Relaxed structures: R-3m YOF(0001) on I4/mmm Ca4P2O(001)

5 cells of YOF(0001) on 3 of Ca4P2O(001), with [10-10] along [1-10]; the film is strained by +0.5% and −3.3% in the plane and +1.6% along its normal. The learned potential PET-MAD placed the film on the substrate, for up to three pairs of terminations. DFT then relaxed up to 6 Å on each side of the interface, with the rest of the substrate held and the rest of the film rigid, and the same atoms of each slab alone.

The interface (36 Ca, 30 F, 39 O, 18 P and 30 Y atoms), relaxed in r2SCAN+rVV10:
153
Lattice="4.4829 4.4829 0 -8.9659 4.4829 0 0 0 53.76" pbc="T T F"
Ca 0.002 0.005 6.739
Ca -4.48 4.488 6.739
Ca 0.002 4.488 6.739
P -2.247 2.239 7.188
P 2.236 2.239 7.188
P -2.247 6.722 7.188
Ca -6.727 4.482 9.25
O -4.484 4.481 9.209
Ca -2.244 4.482 9.25
O -0.001 4.481 9.209
Ca 2.239 4.482 9.25
O 4.482 4.481 9.209
Ca -0.003 2.241 9.253
Ca -4.486 6.724 9.253
Ca -0.003 6.724 9.253
P -2.241 2.241 11.309
P 2.242 2.242 11.309
P -2.242 6.724 11.309
Ca 0 0 11.869
Ca -4.483 4.483 11.869
Ca 0 4.483 11.869
Ca -2.241 2.241 14.172
Ca 2.242 2.242 14.172
Ca -2.242 6.724 14.172
P 0 0 14.732
P -4.483 4.483 14.732
P 0 4.483 14.732
Ca -4.483 2.241 16.773
O -2.241 2.241 16.773
Ca 0 2.241 16.773
O 2.242 2.242 16.773
Ca -6.724 4.483 16.773
Ca -2.241 4.483 16.773
Ca 2.241 4.483 16.773
Ca -4.483 6.724 16.773
O -2.242 6.724 16.773
P 0 0 18.814
P -4.483 4.483 18.814
P 0 4.483 18.814
Ca -2.241 2.241 19.373
Ca 2.242 2.242 19.373
Ca -2.242 6.724 19.373
Ca 0 0 21.676
Ca -4.483 4.483 21.676
Ca 0 4.483 21.676
P -2.241 2.241 22.236
P 2.242 2.242 22.236
P -2.242 6.724 22.236
Ca -4.479 2.243 24.225
Ca -2.239 4.486 24.226
Ca 0.005 2.245 24.287
Ca -6.72 4.488 24.285
O -4.478 4.486 24.279
O 0.004 4.487 24.28
Ca 2.256 4.476 24.347
Ca -4.489 6.738 24.346
O 0.01 0.009 24.351
P -6.746 6.7 26.321
P -2.313 2.281 26.372
P -2.201 6.654 26.374
Ca -4.369 4.416 26.739
Ca -0.066 4.598 26.74
Ca -8.805 4.635 26.924
F -3.982 4.365 29
F -0.125 4.99 29.001
F -0.805 1.333 29.077
F -3.181 8.203 29.051
F 2.461 2.477 29.423
Y -3.232 2.14 30.075
Y -2.352 5.74 30.074
Y 0.389 3.003 30.267
Y -5.974 4.886 30.261
Y 3.929 3.944 30.375
O -5.326 2.746 30.664
O -1.75 3.655 30.67
O 1.841 4.633 30.828
O -4.342 6.34 30.821
O 0.968 0.978 30.979
O -3.265 2.178 32.447
O -2.318 5.713 32.448
O 0.314 3.067 32.516
O -5.908 4.81 32.511
O 3.898 3.909 32.592
Y -5.316 2.736 33.039
Y -1.76 3.662 33.042
Y 1.817 4.587 33.099
Y -4.391 6.312 33.096
Y 0.954 0.965 33.155
F -1.164 1.577 34.158
F 2.427 2.438 34.175
F -3.817 4.244 34.157
F -0.251 5.161 34.158
F -2.917 7.815 34.157
F 0.914 0.926 35.522
F -5.362 2.719 35.522
F -1.776 3.615 35.522
F 1.81 4.512 35.522
F -4.466 6.305 35.522
Y -1.174 1.528 36.597
Y 2.412 2.425 36.597
Y -3.864 4.218 36.597
Y -0.277 5.114 36.597
Y -2.967 7.804 36.597
O -3.25 2.14 37.174
O 0.336 3.037 37.174
O 3.922 3.933 37.174
O -5.94 4.83 37.174
O -2.354 5.726 37.174
O -1.179 1.522 38.894
O 2.407 2.419 38.894
O -3.869 4.212 38.894
O -0.283 5.109 38.894
O -2.972 7.798 38.894
Y -3.256 2.135 39.473
Y 0.331 3.032 39.473
Y 3.917 3.928 39.473
Y -5.945 4.825 39.473
Y -2.359 5.721 39.473
F 0.933 0.944 40.546
F -5.343 2.737 40.546
F -1.757 3.633 40.546
F 1.83 4.53 40.546
F -4.446 6.323 40.546
F -3.27 2.121 41.899
F 0.316 3.018 41.899
F 3.903 3.914 41.899
F -5.96 4.811 41.899
F -2.373 5.707 41.899
Y 0.907 0.922 42.984
Y -5.369 2.715 42.984
Y -1.782 3.611 42.984
Y 1.804 4.508 42.984
Y -4.472 6.301 42.984
O -1.167 1.534 43.565
O 2.42 2.431 43.565
O -3.856 4.224 43.565
O -0.27 5.12 43.565
O -2.96 7.81 43.565
O 0.892 0.902 45.254
O -5.384 2.695 45.254
O -1.798 3.592 45.254
O 1.788 4.488 45.254
O -4.488 6.281 45.254
Y -1.181 1.519 45.846
Y 2.405 2.415 45.846
Y -3.871 4.208 45.846
Y -0.284 5.105 45.846
Y -2.974 7.795 45.846
F -3.29 2.101 46.942
F 0.297 2.998 46.942
F 3.883 3.894 46.942
F -5.979 4.791 46.942
F -2.393 5.687 46.942

The strained slab of R-3m YOF(0001) alone (30 F, 30 O and 30 Y atoms), relaxed in r2SCAN+rVV10:
90
Lattice="4.4829 4.4829 0 -8.9659 4.4829 0 0 0 32" pbc="T T F"
F -1.087 1.611 7.107
F 2.499 2.508 7.107
F -3.777 4.301 7.107
F -0.19 5.197 7.107
F -2.88 7.887 7.107
Y -3.197 2.192 8.202
Y 0.39 3.088 8.202
Y 3.976 3.985 8.202
Y -5.886 4.881 8.202
Y -2.3 5.778 8.202
O 1.007 1.015 8.787
O -5.269 2.808 8.787
O -1.683 3.705 8.787
O 1.903 4.601 8.787
O -4.373 6.395 8.787
O -3.214 2.174 10.475
O 0.373 3.071 10.475
O 3.959 3.967 10.475
O -5.904 4.864 10.475
O -2.317 5.761 10.475
Y 0.987 0.995 11.058
Y -5.289 2.788 11.058
Y -1.703 3.685 11.058
Y 1.883 4.582 11.058
Y -4.393 6.375 11.058
F -1.11 1.588 12.133
F 2.476 2.485 12.133
F -3.8 4.278 12.133
F -0.214 5.174 12.133
F -2.904 7.864 12.133
F 0.945 0.956 13.499
F -5.331 2.749 13.499
F -1.745 3.646 13.499
F 1.841 4.542 13.499
F -4.435 6.335 13.499
Y -1.143 1.558 14.573
Y 2.443 2.455 14.573
Y -3.833 4.248 14.573
Y -0.247 5.145 14.573
Y -2.936 7.834 14.573
O -3.22 2.17 15.151
O 0.367 3.067 15.151
O 3.953 3.964 15.151
O -5.909 4.86 15.151
O -2.323 5.757 15.151
O -1.149 1.552 16.87
O 2.438 2.449 16.87
O -3.838 4.242 16.87
O -0.252 5.139 16.87
O -2.942 7.829 16.87
Y -3.225 2.166 17.449
Y 0.361 3.062 17.449
Y 3.948 3.959 17.449
Y -5.915 4.855 17.449
Y -2.328 5.752 17.449
F 0.964 0.974 18.523
F -5.312 2.767 18.523
F -1.726 3.664 18.523
F 1.86 4.56 18.523
F -4.416 6.354 18.523
F -3.239 2.151 19.875
F 0.347 3.048 19.875
F 3.933 3.945 19.875
F -5.929 4.841 19.875
F -2.343 5.738 19.875
Y 0.938 0.952 20.961
Y -5.338 2.745 20.961
Y -1.752 3.642 20.961
Y 1.835 4.538 20.961
Y -4.441 6.331 20.961
O -1.136 1.564 21.542
O 2.45 2.461 21.542
O -3.826 4.254 21.542
O -0.239 5.151 21.542
O -2.929 7.84 21.542
O 0.923 0.932 23.231
O -5.354 2.725 23.231
O -1.767 3.622 23.231
O 1.819 4.518 23.231
O -4.457 6.312 23.231
Y -1.15 1.549 23.822
Y 2.436 2.446 23.822
Y -3.84 4.239 23.822
Y -0.254 5.135 23.822
Y -2.943 7.825 23.822
F -3.259 2.131 24.919
F 0.327 3.028 24.919
F 3.914 3.924 24.919
F -5.949 4.821 24.919
F -2.362 5.718 24.919
